Relaxed crystal structures

LaSF (P4/nmm), relaxed in PBE:
{"group": "P4/nmm", "origin": 2, "cell": {"a": 4.056, "c": 7.027}, "sites": [["La", "2c", 0.25, 0.25, 0.2317], ["S", "2c", 0.25, 0.25, 0.6494], ["F", "2a", 0.75, 0.25, 0]]}

V2P (P4/nmm), relaxed in PBE:
{"group": "P4/nmm", "origin": 2, "cell": {"a": 3.443, "c": 6.476}, "sites": [["V", "2c", 0.25, 0.25, 0.354], ["P", "2c", 0.25, 0.25, 0.7265], ["V", "2a", 0.75, 0.25, 0]]}

VCrP (P4/nmm), no spin, relaxed in PBE:
{"group": "P4/nmm", "origin": 2, "cell": {"a": 3.415, "c": 6.302}, "sites": [["Cr", "2c", 0.25, 0.25, 0.3512], ["P", "2c", 0.25, 0.25, 0.7154], ["V", "2a", 0.75, 0.25, 0]]}

VCrP (P4/nmm), relaxed in PBE:
{"group": "P4/nmm", "origin": 2, "cell": {"a": 3.431, "c": 6.251}, "sites": [["V", "2c", 0.25, 0.25, 0.3451], ["P", "2c", 0.25, 0.25, 0.7308], ["Cr", "2a", 0.75, 0.25, 0]]}

VMnSi (P4/nmm), relaxed in PBE:
{"group": "P4/nmm", "origin": 2, "cell": {"a": 3.48, "c": 6.338}, "sites": [["V", "2c", 0.25, 0.25, 0.3418], ["Si", "2c", 0.25, 0.25, 0.7385], ["Mn", "2a", 0.75, 0.25, 0]]}

LiBeP (P4/nmm), relaxed in PBE:
{"group": "P4/nmm", "origin": 2, "cell": {"a": 3.606, "c": 5.997}, "sites": [["Li", "2c", 0.25, 0.25, 0.3521], ["P", "2c", 0.25, 0.25, 0.7817], ["Be", "2a", 0.75, 0.25, 0]]}

TiBeC (P4/nmm), relaxed in PBE:
{"group": "P4/nmm", "origin": 2, "cell": {"a": 3.049, "c": 5.598}, "sites": [["Ti", "2c", 0.25, 0.25, 0.3523], ["C", "2c", 0.25, 0.25, 0.7877], ["Be", "2a", 0.75, 0.25, 0]]}

VBeC (P4/nmm), relaxed in PBE:
{"group": "P4/nmm", "origin": 2, "cell": {"a": 2.925, "c": 5.576}, "sites": [["V", "2c", 0.25, 0.25, 0.3481], ["C", "2c", 0.25, 0.25, 0.7613], ["Be", "2a", 0.75, 0.25, 0]]}
